Relaxed structures: Fd-3m LuIr2(111) on P63/mmc MoS2(0001)

1 cell of LuIr2(111) on 3 of MoS2(0001), with [1-10] along [1-100]; the film is strained by +4.7% and +4.7% in the plane and −3.1% along its normal. The learned potential PET-MAD placed the film on the substrate, for up to three pairs of terminations. DFT then relaxed up to 6 Å on each side of the interface, with the rest of the substrate held and the rest of the film rigid, and the same atoms of each slab alone.

The interface (12 Ir, 6 Lu, 12 Mo and 24 S atoms), relaxed in r2SCAN+rVV10:
54
Lattice="0 5.4989 0 -4.7622 -2.7494 0 0 0 48" pbc="T T F"
S -3.176 -1.832 6.893
S -1.589 0.918 6.893
S -0.001 3.667 6.893
Mo -1.59 -0.916 8.449
Mo -3.177 1.833 8.449
Mo -0.002 1.833 8.449
S -3.177 -1.831 10.005
S -1.589 0.918 10.005
S -0.002 3.668 10.005
S -1.587 -0.916 13.054
S -3.175 1.833 13.054
S 0 1.833 13.054
Mo -3.175 -1.833 14.61
Mo -1.587 0.916 14.61
Mo 0 3.666 14.61
S -1.587 -0.916 16.166
S -3.175 1.833 16.166
S 0 1.833 16.166
S -3.175 -1.833 19.256
S -1.587 0.916 19.256
S 0 3.666 19.256
Mo -1.587 -0.916 20.811
Mo -3.175 1.833 20.811
Mo 0 1.833 20.811
S -3.175 -1.833 22.367
S -1.587 0.916 22.367
S 0 3.666 22.367
S -4.746 -0.938 25.361
S -1.588 -0.915 25.395
S -3.169 1.842 25.377
Mo -4.72 0.871 26.912
Mo -1.58 0.966 26.931
Mo -3.208 -1.851 26.951
S -1.525 4.599 28.4
S -3.203 1.8 28.582
S -0.006 1.838 28.563
Lu -2.554 -1.224 30.759
Ir -3.542 1.629 30.76
Lu -0.911 1.52 31.652
Ir -0.738 4.298 32.871
Ir -3.238 0.199 33.025
Ir -3.209 2.901 33.106
Lu -0.662 1.616 34.763
Ir -2.191 -1.093 35.002
Lu -3.837 1.624 35.573
Ir -3.812 -1.138 37.173
Ir -1.447 0.226 37.164
Ir -1.464 3.005 37.165
Lu -3.828 1.611 38.781
Ir -0.663 1.634 39.19
Lu -2.244 -1.142 40.071
Ir -4.598 -2.57 41.152
Ir -4.584 0.288 41.16
Ir -2.299 1.597 41.165

The strained slab of Fd-3m LuIr2(111) alone (12 Ir and 6 Lu atoms), relaxed in r2SCAN+rVV10:
18
Lattice="0 5.4989 0 -4.7622 -2.7494 0 0 0 24" pbc="T T F"
Lu -2.341 -1.233 6.77
Ir -3.686 1.643 6.954
Lu -0.788 1.501 7.762
Ir -0.678 4.279 9.044
Ir -3.148 0.195 9.116
Ir -3.13 2.895 9.172
Lu -0.651 1.59 10.866
Ir -2.221 -1.137 11.13
Lu -3.824 1.591 11.683
Ir -3.799 -1.171 13.283
Ir -1.434 0.193 13.274
Ir -1.451 2.973 13.275
Lu -3.815 1.578 14.89
Ir -0.65 1.601 15.3
Lu -2.231 -1.175 16.181
Ir -4.585 -2.603 17.262
Ir -4.571 0.255 17.27
Ir -2.286 1.564 17.275

The interface (12 Ir, 6 Lu, 12 Mo and 24 S atoms), relaxed in r2SCAN+rVV10:
54
Lattice="0 5.4989 0 -4.7622 -2.7494 0 0 0 48" pbc="T T F"
S -3.176 -1.832 6.793
S -1.589 0.918 6.793
S -0.001 3.667 6.793
Mo -1.59 -0.916 8.348
Mo -3.177 1.833 8.348
Mo -0.002 1.833 8.348
S -3.177 -1.831 9.904
S -1.589 0.918 9.904
S -0.002 3.668 9.904
S -1.587 -0.916 12.954
S -3.175 1.833 12.954
S 0 1.833 12.954
Mo -3.175 -1.833 14.51
Mo -1.587 0.916 14.51
Mo 0 3.666 14.51
S -1.587 -0.916 16.065
S -3.175 1.833 16.065
S 0 1.833 16.065
S -3.175 -1.833 19.155
S -1.587 0.916 19.155
S 0 3.666 19.155
Mo -1.587 -0.916 20.711
Mo -3.175 1.833 20.711
Mo 0 1.833 20.711
S -3.175 -1.833 22.266
S -1.587 0.916 22.266
S 0 3.666 22.266
S -4.735 -0.915 25.31
S -3.186 1.857 25.313
S -1.6 4.562 25.311
Mo -1.582 0.918 26.818
Mo -3.175 -1.828 26.91
Mo 0 3.665 26.864
S -1.55 -0.86 28.434
S -3.145 1.774 28.428
S -0.065 1.843 28.437
Ir -3.17 1.161 30.657
Ir -0.606 2.191 30.677
Ir -0.983 4.892 30.672
Lu -3.179 -1.829 31.921
Ir -4.687 0.939 32.725
Lu -1.585 0.883 33.083
Ir -4.053 -0.554 34.736
Ir -3.936 2.311 34.717
Ir -1.603 3.588 34.737
Lu -1.529 0.984 36.314
Ir -3.114 -1.762 36.833
Lu -4.706 0.982 37.183
Ir -4.749 -1.77 38.887
Ir -2.302 -0.373 38.892
Ir -2.318 2.31 38.89
Lu -4.708 0.971 40.301
Ir -1.539 0.963 41.072
Lu -3.127 -1.777 41.276

The strained slab of Fd-3m LuIr2(111) alone (12 Ir and 6 Lu atoms), relaxed in r2SCAN+rVV10:
18
Lattice="0 5.4989 0 -4.7622 -2.7494 0 0 0 24" pbc="T T F"
Ir -3.166 0.834 6.741
Ir -0.851 4.994 6.737
Ir -0.845 2.182 6.762
Lu -3.201 3.601 7.807
Ir -0.01 3.64 8.742
Lu -1.613 0.853 9.106
Ir -3.993 -0.567 10.707
Ir -3.945 2.295 10.694
Ir -1.651 3.585 10.708
Lu -1.577 0.919 12.319
Ir -3.162 3.672 12.838
Lu -4.754 0.917 13.187
Ir -2.35 -0.438 14.897
Ir -0.035 0.915 14.891
Ir -2.366 2.245 14.894
Lu -4.756 0.906 16.306
Ir -1.587 0.898 17.076
Lu -3.175 3.656 17.28

The interface (12 Ir, 6 Lu, 12 Mo and 24 S atoms), relaxed in r2SCAN+rVV10:
54
Lattice="0 5.4989 0 -4.7622 -2.7494 0 0 0 50.4" pbc="T T F"
S -3.176 -1.832 7.627
S -1.589 0.918 7.627
S -0.001 3.667 7.627
Mo -1.59 -0.916 9.183
Mo -3.177 1.833 9.183
Mo -0.002 1.833 9.183
S -3.177 -1.831 10.739
S -1.589 0.918 10.739
S -0.002 3.668 10.739
S -1.587 -0.916 13.788
S -3.175 1.833 13.788
S 0 1.833 13.788
Mo -3.175 -1.833 15.344
Mo -1.587 0.916 15.344
Mo 0 3.666 15.344
S -1.587 -0.916 16.9
S -3.175 1.833 16.9
S 0 1.833 16.9
S -3.175 -1.833 19.989
S -1.587 0.916 19.989
S 0 3.666 19.989
Mo -1.587 -0.916 21.545
Mo -3.175 1.833 21.545
Mo 0 1.833 21.545
S -3.175 -1.833 23.101
S -1.587 0.916 23.101
S 0 3.666 23.101
S -1.588 -0.913 26.115
S -3.17 1.827 26.117
S -0.007 1.826 26.114
Mo -3.175 -1.833 27.667
Mo -1.586 0.912 27.672
Mo -0.001 3.66 27.667
S -3.211 1.845 29.246
S -4.733 -0.896 29.251
S -1.582 4.54 29.251
Lu -1.595 0.908 31.222
Ir -4.013 -0.439 32.58
Ir -3.95 2.258 32.586
Ir -1.544 3.701 32.583
Lu -1.573 0.936 34.25
Ir -3.166 -1.815 34.585
Lu -4.748 0.933 35.073
Ir -4.748 -1.804 36.673
Ir -2.363 -0.433 36.673
Ir -2.367 2.319 36.674
Lu -4.745 0.937 38.299
Ir -1.57 0.948 38.762
Lu -3.159 -1.813 39.199
Ir -0.762 -0.438 40.831
Ir -3.173 0.923 40.827
Ir -0.786 2.321 40.843
Lu -3.155 -1.812 42.322
Ir -4.748 0.93 42.85

The strained slab of Fd-3m LuIr2(111) alone (12 Ir and 6 Lu atoms), relaxed in r2SCAN+rVV10:
18
Lattice="0 5.4989 0 -4.7622 -2.7494 0 0 0 25.6" pbc="T T F"
Lu -1.619 0.897 7.037
Ir -3.888 -0.35 8.302
Ir -4.121 2.33 8.3
Ir -1.554 3.527 8.305
Lu -1.594 0.932 10.004
Ir -3.188 -1.826 10.305
Lu -0.009 3.676 10.82
Ir -2.38 -0.448 12.41
Ir -0.002 0.931 12.41
Ir -2.384 2.305 12.411
Lu -4.761 0.923 14.036
Ir -1.587 0.934 14.5
Lu -3.176 -1.827 14.937
Ir -3.189 0.909 16.564
Ir -0.802 2.307 16.58
Ir -0.779 5.047 16.569
Lu -3.171 -1.826 18.06
Ir -0.003 3.666 18.587
